Relaxed crystal structures

UGeTe4 (Cmc21), relaxed in HSE06+D3:
{"group": "Cmc2_1", "cell": {"a": 4.061, "b": 15.756, "c": 11.073}, "sites": [["U", "4a", 0, 0.1531, 0], ["Ge", "4a", 0, 0.2757, 0.2124], ["Te", "4a", 0, 0.1124, 0.7294], ["Te", "4a", 0, 0.208, 0.4336], ["Te", "4a", 0, 0.4048, 0.694], ["Te", "4a", 0, 0.4926, 0.4793]]}

PbUO4 (Pbcm), relaxed in HSE06+D3:
{"group": "Pbcm", "cell": {"a": 5.475, "b": 7.934, "c": 8.18}, "sites": [["U", "4a", 0, 0, 0], ["Pb", "4d", 0.4945, 0.2032, 0.25], ["O", "4c", 0.1633, 0.25, 0], ["O", "4d", 0.8608, 0.0394, 0.25], ["O", "8e", 0.2952, 0.9149, 0.0785]]}

PbThO4 (C2/c), relaxed in HSE06+D3:
{"group": "I2/c", "cell": {"a": 5.497, "b": 11.368, "c": 5.37, "beta": 92.69}, "sites": [["Th", "4e", 0, 0.6306, 0.25], ["Pb", "4e", 0, 0.1105, 0.25], ["O", "8f", 0.2574, 0.0292, 0.0393], ["O", "8f", 0.1769, 0.217, 0.5133]]}

PbThO4 (P2/c), relaxed in HSE06+D3:
{"group": "P2/c", "cell": {"a": 5.313, "b": 5.593, "c": 5.59, "beta": 91.27}, "sites": [["Th", "2e", 0, 0.7549, 0.25], ["Pb", "2f", 0.5, 0.2634, 0.25], ["O", "4g", 0.2472, 0.45, 0.4566], ["O", "4g", 0.2436, 0.0543, 0.0603]]}

ThSnO4 (P2/c), relaxed in HSE06+D3:
{"group": "P2/c", "cell": {"a": 5.239, "b": 5.59, "c": 5.484, "beta": 97.24}, "sites": [["Th", "2e", 0, 0.7738, 0.25], ["Sn", "2f", 0.5, 0.3192, 0.25], ["O", "4g", 0.2675, 0.4405, 0.5024], ["O", "4g", 0.2421, 0.0816, 0.0999]]}

PbThO4 (Pca21), relaxed in HSE06+D3:
{"group": "Pca2_1", "cell": {"a": 5.645, "b": 10.657, "c": 5.52}, "sites": [["Th", "4a", 0.9886, 0.3714, 0.25], ["Pb", "4a", 0.4408, 0.1192, 0.1897], ["O", "4a", 0.1546, 0.0115, 0.3681], ["O", "4a", 0.3055, 0.24, 0.4722], ["O", "4a", 0.677, 0.255, 0.0698], ["O", "4a", 0.2353, 0.4972, 0.4955]]}

PbThO4 (P21/c), relaxed in r2SCAN+rVV10:
{"group": "P2_1/c", "cell": {"a": 7.885, "b": 5.561, "c": 7.868, "beta": 95.27}, "sites": [["Th", "4e", 0.3649, 0.7654, 0.1108], ["Pb", "4e", 0.1463, 0.271, 0.3247], ["O", "4e", 0.1711, 0.0951, 0.0789], ["O", "4e", 0.0928, 0.5959, 0.1773], ["O", "4e", 0.3984, 0.5105, 0.3459], ["O", "4e", 0.3491, 1.0094, 0.3843]]}

PbThO4 (P21/c), relaxed in HSE06+D3:
{"group": "P2_1/c", "cell": {"a": 10.875, "b": 5.605, "c": 5.561, "beta": 92.13}, "sites": [["Th", "4e", 0.3737, 0.5122, 0.2422], ["Pb", "4e", 0.1279, 0.0633, 0.1623], ["O", "4e", 0.0365, 0.3758, 0.3037], ["O", "4e", 0.2484, 0.1934, 0.4449], ["O", "4e", 0.2573, 0.818, 0.0516], ["O", "4e", 0.4978, 0.2483, 0.5084]]}

PbThO4 (P21/c), relaxed in HSE06+D3:
{"group": "P2_1/c", "cell": {"a": 10.592, "b": 11.415, "c": 5.514, "beta": 89.54}, "sites": [["Th", "4e", 0.2461, 0.1266, 0.7748], ["Th", "4e", 0.5126, 0.1309, 0.268], ["Pb", "4e", 0.9861, 0.1551, 0.2242], ["Pb", "4e", 0.7563, 0.09, 0.7217], ["O", "4e", 0.8817, 0.2027, 0.9031], ["O", "4e", 0.1115, 0.2213, 0.5023], ["O", "4e", 0.625, 0.2124, 0.5969], ["O", "4e", 0.3755, 0.2634, 0.5184], ["O", "4e", 0.8611, 0.0432, 0.4001], ["O", "4e", 0.8711, 0.9563, 0.9011], ["O", "4e", 0.6259, 0.977, 0.4883], ["O", "4e", 0.6303, 0.0161, 0.9896]]}

PbThO4 (P21), relaxed in HSE06+D3:
{"group": "P2_1", "cell": {"a": 12.574, "b": 5.509, "c": 10.605, "beta": 114.92}, "sites": [["Th", "2a", 0.7484, 0.775, 0.7541], ["Th", "2a", 0.7438, 0.2727, 0.487], ["Th", "2a", 0.4937, 0.275, 0.6269], ["Th", "2a", 0.001, 0.2383, 0.3649], ["Pb", "2a", 0.7206, 0.224, 0.9985], ["Pb", "2a", 0.7829, 0.7287, 0.2604], ["Pb", "2a", 0.5301, 0.7218, 0.8976], ["Pb", "2a", 0.0322, 0.7775, 0.1289], ["O", "2a", 0.6684, 0.9074, 0.078], ["O", "2a", 0.6526, 0.5005, 0.8391], ["O", "2a", 0.6636, 0.6011, 0.3351], ["O", "2a", 0.6118, 0.5202, 0.5581], ["O", "2a", 0.5792, 0.4064, 0.0321], ["O", "2a", 0.5971, 0.0025, 0.8102], ["O", "2a", 0.5871, 0.0988, 0.2969], ["O", "2a", 0.6356, 0.0194, 0.5687], ["O", "2a", 0.8309, 0.4084, 0.1771], ["O", "2a", 0.9166, 0.9064, 0.2104], ["O", "2a", 0.8984, 0.4942, 0.4469], ["O", "2a", 0.856, 0.9959, 0.4223], ["O", "2a", 0.9178, 0.5978, 0.948], ["O", "2a", 0.8321, 0.097, 0.9136], ["O", "2a", 0.8521, 0.5157, 0.6779], ["O", "2a", 0.8908, 0.0153, 0.7029]]}
